Relaxed point defects in Ti8ON7 (Fm-3m)

Each is one defect in a periodic cell, named by the atoms that it adds and removes. Nearby atoms may have rearranged, and its site needn't be the most stable one. Unless it was free, the lattice is the bulk crystal's, which may come from another functional.

One Ti vacancy (N42O6Ti47), relaxed in r2SCAN:
95
Lattice="8.4826 -4.2413 4.2413 8.4826 4.2413 -4.2413 -4.2413 4.2413 8.4826" pbc="T T T"
Ti 10.618 2.178 -2.178
N 4.24 2.118 -2.118
Ti 6.346 2.115 -2.115
N 8.48 2.122 -2.122
N 12.719 2.121 -2.121
N 6.358 4.24 -2.118
Ti 8.537 4.24 -2.075
N 4.259 0 0
Ti 6.369 0.003 -0.003
O 8.514 0.002 -0.002
Ti 10.692 -0.003 0.003
N 12.715 -0.002 0.002
Ti 14.755 -0.003 0.003
O 16.857 -0.003 0.003
Ti 4.19 1.996 0.003
Ti 12.706 2.03 0.001
N 6.349 2.118 -0.002
N 10.595 2.126 -0.003
Ti 8.485 2.218 -0.003
Ti 6.449 4.232 0.003
N 8.483 4.246 -0.019
Ti 4.19 -0.003 1.997
Ti 12.706 0.004 2.032
Ti 8.465 4.241 2.032
Ti 6.341 -2.119 2.119
N 8.482 -2.124 2.124
N 6.351 -0.011 2.115
N 10.598 -0.008 2.126
N 0.001 2.113 2.117
Ti 2.133 2.064 2.062
N 4.236 2.117 2.118
Ti 6.345 2.096 2.106
N 8.476 2.12 2.119
Ti 10.607 2.131 2.14
N 12.722 2.12 2.121
N 2.123 4.237 2.12
N 6.351 4.243 2.122
N 10.595 4.251 2.149
N 4.242 6.366 2.128
Ti 10.622 -2.179 2.179
N 2.13 0 2.194
Ti 8.49 -0.004 2.212
Ti 4.239 4.248 2.208
Ti 6.374 6.42 2.177
N 6.36 -2.124 4.234
Ti 8.542 -2.083 4.243
N 10.615 -2.054 4.241
Ti 6.45 -0.002 4.232
N 8.485 -0.026 4.242
Ti 10.515 0.046 4.238
O 12.72 0.012 4.241
Ti -0.003 2.033 4.235
Ti 8.483 2.027 4.242
N -2.119 2.121 4.246
N 2.11 2.119 4.24
N 6.353 2.093 4.232
Ti 4.224 2.209 4.242
Ti 12.734 2.211 4.25
Ti 6.269 4.186 4.234
O 8.475 4.23 4.247
N 4.242 4.26 4.236
Ti 10.691 4.251 4.243
Ti 4.295 6.316 4.243
N 6.371 6.289 4.241
N 2.117 6.359 4.243
Ti 2.028 0.008 4.297
O 4.233 -0.005 4.252
N 10.609 2.146 4.251
Ti 2.208 4.238 4.251
Ti 6.353 -2.123 6.348
N 6.367 -0.01 6.337
Ti 8.492 -0.009 6.271
Ti 4.244 4.244 6.264
N -0.005 2.123 6.365
Ti 2.104 2.136 6.387
N 4.235 2.123 6.363
Ti 6.365 2.101 6.352
N 8.481 2.12 6.363
Ti 10.594 2.134 6.364
N 2.108 4.244 6.365
N 6.354 4.244 6.356
N 10.601 4.249 6.366
Ti 4.242 -0.001 6.455
Ti -0.051 4.238 6.486
Ti 8.464 4.24 6.453
Ti 6.274 0.003 8.436
N 4.244 -0.001 8.509
O 8.479 0 8.47
Ti 4.249 2.029 8.487
N 2.109 2.127 8.494
N 6.357 2.115 8.49
Ti -0.051 2.244 8.485
Ti 8.465 2.21 8.479
N 6.374 0.001 10.537
Ti 4.301 -0.001 10.566

One N vacancy (N41O6Ti48), relaxed in r2SCAN:
95
Lattice="8.4826 -4.2413 4.2413 8.4826 4.2413 -4.2413 -4.2413 4.2413 8.4826" pbc="T T T"
N 4.241 2.125 -2.116
Ti 6.365 2.135 -2.117
N 8.484 2.117 -2.115
Ti 10.599 2.137 -2.116
Ti 8.482 4.184 -2.072
N 4.244 0.001 -0.001
O 8.483 0.003 0.003
N 12.722 -0.001 0.001
Ti 4.228 2.037 0.002
Ti 12.739 2.034 -0.003
N 2.111 2.116 0.01
N 6.358 2.123 0.001
N 10.606 2.127 -0.001
Ti 8.481 2.215 0.004
O 4.241 4.241 0
Ti 6.46 4.244 -0.003
N 8.483 4.263 -0.022
Ti 4.227 -0.003 2.034
Ti 12.737 0.002 2.037
Ti 8.481 4.237 2.026
Ti 6.366 -2.116 2.137
N 8.481 -2.115 2.117
Ti 10.601 -2.117 2.135
N 2.111 0.009 2.12
N 6.359 -0.001 2.127
N 10.607 0.001 2.123
N 14.854 0.01 2.116
Ti 2.187 2.121 2.121
N 4.246 2.118 2.123
Ti 6.355 2.121 2.121
N 8.483 2.121 2.121
Ti 10.61 2.121 2.121
N 12.719 2.123 2.118
N 2.111 4.231 2.125
N 6.358 4.241 2.119
N 4.241 6.358 2.116
Ti 6.365 6.358 2.107
Ti 8.485 0.004 2.215
Ti 4.228 4.239 2.204
Ti 8.483 -2.072 4.184
Ti 2.021 0.004 4.237
O 4.241 0 4.241
Ti 6.462 -0.004 4.245
Ti 10.505 -0.003 4.244
Ti 8.485 2.026 4.237
N 2.111 2.122 4.232
N 6.359 2.114 4.242
N 10.607 2.119 4.241
Ti 4.227 2.207 4.244
Ti 12.737 2.204 4.239
O 0 4.249 4.249
Ti 2.21 4.241 4.245
N 4.244 4.242 4.24
Ti 6.276 4.244 4.247
O 8.483 4.239 4.239
Ti 10.689 4.247 4.244
Ti 4.241 6.275 4.243
N 2.121 6.362 4.241
N 6.361 6.363 4.24
O 4.241 8.475 4.234
N 6.372 -2.122 4.25
N 8.482 -0.022 4.263
Ti -0.001 2.072 4.299
Ti 8.483 0.057 6.313
Ti 2.117 2.116 6.346
Ti 4.24 4.251 6.276
Ti 6.296 -2.121 6.362
N 2.123 0.001 6.356
Ti 4.256 0.003 6.448
N 6.372 -0.009 6.363
N 0.001 2.115 6.366
N 4.241 2.127 6.369
Ti 6.366 2.105 6.357
N 8.481 2.124 6.356
Ti 10.601 2.107 6.358
N -2.121 4.241 6.362
Ti 0 4.24 6.449
N 2.12 4.242 6.361
N 6.362 4.241 6.362
Ti 8.484 4.231 6.448
N 10.604 4.24 6.363
N 8.483 6.355 6.355
N 6.371 -2.116 8.472
N 4.239 -0.001 8.484
Ti 6.273 0.004 8.483
Ti 4.243 2.034 8.492
N 2.121 2.121 8.483
N 6.363 2.12 8.484
Ti -0.001 2.207 8.473
Ti 8.483 2.207 8.481
Ti -2.031 4.237 8.483
Ti 2.034 4.236 8.48
Ti 6.448 4.239 8.477
Ti 10.514 4.241 8.479
Ti 4.241 0.002 10.516
